Relaxed structures: Pbcm PbO(100) on Imma MgB7(011)

3 cells of PbO(100) on 2 of MgB7(011), with [011] along [1-11]; the film is strained by +2.1% and −1.4% in the plane and +0.2% along its normal. The learned potential PET-MAD placed the film on the substrate, for up to three pairs of terminations. DFT then relaxed up to 6 Å on each side of the interface, with the rest of the substrate held and the rest of the film rigid, and the same atoms of each slab alone.

The interface (168 B, 24 Mg, 48 O and 48 Pb atoms), relaxed in r2SCAN+rVV10:
288
Lattice="-2.9772 6.5951 0 -8.9317 -6.5951 0 0 0 53.76" pbc="T T F"
B -6.804 -4.416 6.52
B -8.08 2.177 6.515
B -3.826 2.179 6.52
B -2.126 2.177 6.515
B -10.309 0.401 6.565
B -7.551 0.41 6.566
B -4.354 0.401 6.565
B -1.597 0.41 6.566
Mg -5.931 -2.177 6.663
Mg -2.954 4.418 6.663
B -8.934 -0.608 6.806
B -2.979 -0.608 6.806
B -8.931 -6.306 7.096
B -5.954 0.289 7.096
B -8.931 1.001 7.441
B -2.976 1.001 7.441
B -9.841 -3.606 7.492
B -8.021 -3.606 7.491
B -6.864 2.989 7.492
B -5.044 2.99 7.491
B -8.93 -2.066 7.731
B -2.975 -2.066 7.731
B -8.932 -4.876 8.314
B -5.955 1.719 8.314
B -10.38 -2.499 8.774
B -7.48 -2.501 8.771
B -4.426 -2.499 8.774
B -4.503 4.094 8.771
B -5.954 -1.728 8.906
Mg -10.445 -0.088 8.864
Mg -7.42 -0.091 8.863
Mg -4.491 -0.089 8.864
Mg -1.465 -0.091 8.863
B -2.977 4.867 8.906
B -7.465 -4.229 9.159
B -8.931 1.473 9.206
B -2.977 1.473 9.206
B -7.421 2.367 9.161
B -4.488 2.366 9.159
B -1.466 2.367 9.161
B -8.931 -1.788 9.579
B -2.976 -1.788 9.579
B -8.931 -4.616 10.154
B -5.954 1.979 10.154
B -9.85 -3.074 10.426
B -8.012 -3.074 10.424
B -6.872 3.521 10.426
B -5.034 3.521 10.424
B -5.955 -1.039 10.508
B -8.932 -0.208 10.467
B -2.978 -0.208 10.467
B -2.977 5.556 10.508
B -8.932 -5.957 11.241
B -5.954 0.638 11.241
B -10.438 -0.431 11.363
B -7.426 -0.431 11.363
B -4.483 -0.431 11.363
B -1.471 -0.431 11.363
Mg -8.932 1.877 11.416
Mg -2.977 1.877 11.416
B -6.881 -2.19 11.513
B -5.028 -2.19 11.513
B -3.904 4.406 11.513
B -2.05 4.406 11.513
B -10.982 0.485 12.783
B -6.881 0.485 12.783
B -5.027 0.485 12.783
B -0.927 0.485 12.783
Mg -8.932 -3.581 12.88
B -10.438 -1.274 12.933
B -7.426 -1.274 12.933
B -4.483 -1.274 12.933
Mg -5.955 3.014 12.88
B -4.448 5.321 12.933
B -5.955 -2.342 13.055
B -2.977 4.253 13.055
B -8.932 -1.445 13.791
B -2.977 -1.445 13.791
B -5.954 -0.657 13.803
B -2.977 5.938 13.803
B -9.859 1.345 13.89
B -8.005 1.345 13.89
B -3.904 1.345 13.89
B -2.05 1.345 13.89
B -5.954 -3.718 14.124
B -2.977 2.877 14.124
B -8.932 0.075 14.745
B -2.977 0.075 14.745
B -7.426 -4.1 15.129
B -7.461 2.495 15.129
B -4.448 2.495 15.129
B -1.506 2.495 15.129
B -8.932 -3.226 15.175
B -5.955 3.369 15.175
Mg -10.42 -1.667 15.343
Mg -7.443 -1.667 15.343
Mg -4.466 -1.667 15.343
Mg -4.466 4.928 15.343
B -5.954 -0.108 15.512
B -2.977 6.487 15.512
B -10.403 0.765 15.557
B -7.461 0.765 15.557
B -4.448 0.765 15.557
B -1.506 0.765 15.557
B -5.955 -3.41 15.942
B -2.977 3.185 15.942
B -8.932 0.383 16.563
B -2.977 0.383 16.563
B -6.881 -4.68 16.796
B -8.005 1.915 16.796
B -3.904 1.915 16.796
B -2.05 1.915 16.796
B -8.932 -2.678 16.884
B -5.955 -1.889 16.895
B -5.955 3.917 16.884
B -2.977 4.706 16.895
B -8.932 -0.993 17.632
B -2.977 -0.993 17.632
Mg -8.932 -6.348 17.807
B -10.403 -2.061 17.753
B -7.461 -2.061 17.753
B -4.448 -2.061 17.753
Mg -5.955 0.247 17.807
B -4.483 4.534 17.753
B -9.859 -3.82 17.903
B -8.005 -3.82 17.903
B -6.881 2.775 17.903
B -5.028 2.775 17.903
B -9.859 -1.145 19.174
B -8.005 -1.145 19.174
B -3.904 -1.145 19.174
B -2.05 -1.145 19.174
B -10.403 -2.904 19.324
B -7.461 -2.904 19.324
B -4.448 -2.904 19.324
Mg -8.932 1.383 19.27
Mg -2.977 1.383 19.27
B -4.483 3.691 19.324
B -8.932 -3.972 19.445
B -5.955 2.623 19.445
B -5.957 -3.08 20.19
B -8.927 -2.302 20.168
B -2.973 3.495 20.22
B -5.955 4.297 20.2
B -10.992 -0.264 20.276
B -6.869 -0.265 20.261
B -5.019 -0.261 20.266
B -0.943 -0.263 20.291
B -8.936 -5.322 20.536
B -5.949 1.272 20.511
B -5.946 -1.547 21.111
B -2.979 5.056 21.122
B -10.44 0.886 21.521
B -7.425 0.891 21.508
B -4.494 0.879 21.528
B -8.931 1.765 21.514
B -1.468 0.875 21.579
B -2.98 1.726 21.561
Mg -10.363 -3.276 21.783
Mg -7.44 -3.256 21.796
Mg -4.465 -3.26 21.774
B -8.923 -1.633 21.782
Mg -4.458 3.358 21.82
B -2.978 -1.686 21.928
B -4.489 -0.854 21.925
B -10.449 -0.841 21.923
B -7.397 -0.839 21.91
B -1.466 -0.86 21.957
B -8.921 -5.06 22.387
B -5.957 1.545 22.354
B -5.948 -1.264 22.949
B -2.974 5.34 22.945
B -5.945 -4.355 23.247
B -0.904 0.245 23.222
B -10.979 0.269 23.202
B -6.868 0.277 23.175
B -5.067 0.268 23.154
B -5.941 3.054 23.449
B -8.884 -3.639 23.497
B -2.883 2.306 23.572
B -2.87 3.954 23.937
B -5.939 -2.698 23.974
Mg -8.814 -1.25 23.993
B -3.887 1.056 24.14
B -4.411 2.754 24.103
B -7.531 2.857 24.133
B -1.485 3.119 24.138
B -7.3 -3.672 24.154
B -2.173 0.879 24.205
B -9.739 1.032 24.176
B -8.091 1.036 24.166
Mg -3.525 -1.402 24.445
O -3.605 -1.38 26.541
Pb -5.688 -0.263 26.634
Pb -2.138 1.14 26.675
Pb -7.374 2.796 26.683
Pb -3.613 4.241 26.651
Pb -7.689 -4.555 26.772
Pb -9.213 -1.234 26.894
O -11.295 -0.512 27.28
O -4.235 1.498 27.297
O -6.257 -2.773 27.393
O -1.749 3.232 27.414
O -8.788 0.966 27.506
O -1.851 0.51 28.732
O -4.277 4.216 28.789
O -6.197 -0.194 28.874
O -6.758 2.708 28.898
O -8.814 -1.633 29.025
Pb -3.255 -1.376 28.988
O -8.249 -4.535 29.081
Pb -11.747 -0.159 29.45
Pb -4.691 1.986 29.408
Pb -6.707 -2.387 29.516
Pb -10.12 -3.465 29.578
Pb -8.039 0.875 29.587
Pb -7.6 -4.601 32.656
Pb -9.205 -1.274 32.653
Pb -5.615 -0.204 32.656
Pb -2.258 0.924 32.653
Pb -7.22 3.123 32.653
Pb -3.63 4.193 32.656
O -6.238 -2.582 33.209
O -3.625 -1.109 33.209
O -11.2 -0.383 33.209
O -8.587 1.09 33.209
O -4.253 1.815 33.209
O -1.64 3.288 33.209
O -8.095 -4.408 34.821
O -8.719 -1.479 34.819
O -6.11 -0.011 34.821
O -1.772 0.719 34.819
O -6.734 2.917 34.819
O -4.125 4.386 34.821
Pb -10.084 -3.506 35.375
Pb -6.721 -2.369 35.373
Pb -3.137 -1.308 35.375
Pb -11.684 -0.17 35.373
Pb -8.099 0.891 35.375
Pb -4.737 2.028 35.373
Pb -7.6 -4.601 38.583
Pb -9.205 -1.274 38.58
Pb -5.615 -0.204 38.583
Pb -2.258 0.924 38.58
Pb -7.22 3.123 38.58
Pb -3.63 4.193 38.583
O -6.238 -2.582 39.135
O -3.625 -1.109 39.136
O -11.2 -0.383 39.135
O -8.587 1.09 39.136
O -4.253 1.815 39.135
O -1.64 3.288 39.136
O -8.095 -4.408 40.747
O -8.719 -1.479 40.746
O -6.11 -0.011 40.747
O -1.772 0.719 40.746
O -6.734 2.917 40.746
O -4.125 4.386 40.747
Pb -10.084 -3.506 41.301
Pb -6.721 -2.369 41.299
Pb -3.137 -1.308 41.301
Pb -11.684 -0.17 41.299
Pb -8.099 0.891 41.301
Pb -4.737 2.028 41.299
Pb -7.586 -4.594 44.512
Pb -9.186 -1.255 44.512
Pb -5.601 -0.197 44.512
Pb -2.239 0.944 44.512
Pb -7.201 3.142 44.512
Pb -3.616 4.2 44.512
O -6.232 -2.59 45.059
O -3.617 -1.114 45.056
O -11.194 -0.392 45.059
O -8.579 1.085 45.056
O -4.247 1.807 45.059
O -1.632 3.283 45.056
O -8.08 -4.412 46.673
O -8.715 -1.485 46.673
O -6.095 -0.016 46.673
O -1.768 0.713 46.673
O -6.73 2.911 46.673
O -4.11 4.381 46.673
Pb -10.071 -3.506 47.216
Pb -6.707 -2.355 47.217
Pb -3.124 -1.308 47.216
Pb -11.669 -0.157 47.217
Pb -8.086 0.89 47.216
Pb -4.722 2.042 47.217

The strained slab of Pbcm PbO(100) alone (48 O and 48 Pb atoms), relaxed in r2SCAN+rVV10:
96
Lattice="-2.9772 6.5951 0 -8.9317 -6.5951 0 0 0 33.6" pbc="T T F"
Pb -7.682 -4.756 6.556
Pb -9.284 -1.415 6.557
Pb -5.697 -0.359 6.556
Pb -2.337 0.783 6.556
Pb -7.299 2.982 6.557
Pb -3.712 4.037 6.556
O -6.242 -2.58 7.126
O -3.644 -1.098 7.125
O -11.204 -0.382 7.125
O -8.606 1.101 7.125
O -4.258 1.817 7.125
O -1.658 3.299 7.126
O -8.111 -4.395 8.7
O -8.723 -1.484 8.699
O -6.127 0.002 8.7
O -1.775 0.715 8.699
O -6.738 2.913 8.699
O -4.142 4.399 8.699
Pb -10.163 -3.653 9.271
Pb -6.8 -2.51 9.271
Pb -3.216 -1.455 9.271
Pb -11.762 -0.311 9.271
Pb -8.178 0.744 9.271
Pb -4.815 1.887 9.27
Pb -7.676 -4.694 12.493
Pb -9.281 -1.367 12.49
Pb -5.691 -0.297 12.493
Pb -2.334 0.832 12.49
Pb -7.296 3.03 12.49
Pb -3.707 4.1 12.493
O -6.314 -2.674 13.045
O -3.701 -1.201 13.046
O -11.276 -0.476 13.045
O -8.663 0.997 13.046
O -4.33 1.723 13.045
O -1.716 3.196 13.046
O -8.171 -4.5 14.657
O -8.795 -1.572 14.656
O -6.186 -0.104 14.657
O -1.848 0.626 14.656
O -6.81 2.825 14.656
O -4.201 4.293 14.657
Pb -10.16 -3.599 15.211
Pb -6.798 -2.461 15.209
Pb -3.213 -1.401 15.211
Pb -11.76 -0.263 15.209
Pb -8.175 0.798 15.211
Pb -4.813 1.936 15.209
Pb -7.676 -4.694 18.419
Pb -9.281 -1.367 18.417
Pb -5.691 -0.297 18.419
Pb -2.334 0.832 18.417
Pb -7.296 3.03 18.417
Pb -3.707 4.1 18.419
O -6.314 -2.674 18.972
O -3.701 -1.201 18.972
O -11.276 -0.476 18.972
O -8.663 0.997 18.972
O -4.33 1.723 18.972
O -1.716 3.196 18.972
O -8.171 -4.5 20.584
O -8.795 -1.572 20.583
O -6.186 -0.104 20.584
O -1.848 0.626 20.583
O -6.81 2.825 20.583
O -4.201 4.293 20.584
Pb -10.16 -3.599 21.138
Pb -6.798 -2.461 21.136
Pb -3.213 -1.401 21.138
Pb -11.76 -0.263 21.136
Pb -8.175 0.798 21.138
Pb -4.813 1.936 21.136
Pb -7.662 -4.686 24.349
Pb -9.262 -1.347 24.349
Pb -5.677 -0.29 24.349
Pb -2.315 0.851 24.349
Pb -7.277 3.05 24.349
Pb -3.692 4.107 24.349
O -6.308 -2.683 24.896
O -3.693 -1.206 24.893
O -11.27 -0.484 24.896
O -8.655 0.992 24.893
O -4.324 1.714 24.896
O -1.708 3.19 24.893
O -8.156 -4.505 26.51
O -8.791 -1.578 26.51
O -6.171 -0.108 26.51
O -1.844 0.62 26.51
O -6.806 2.819 26.51
O -4.186 4.289 26.51
Pb -10.147 -3.599 27.053
Pb -6.783 -2.448 27.053
Pb -3.2 -1.401 27.053
Pb -11.745 -0.25 27.053
Pb -8.162 0.798 27.053
Pb -4.798 1.949 27.053
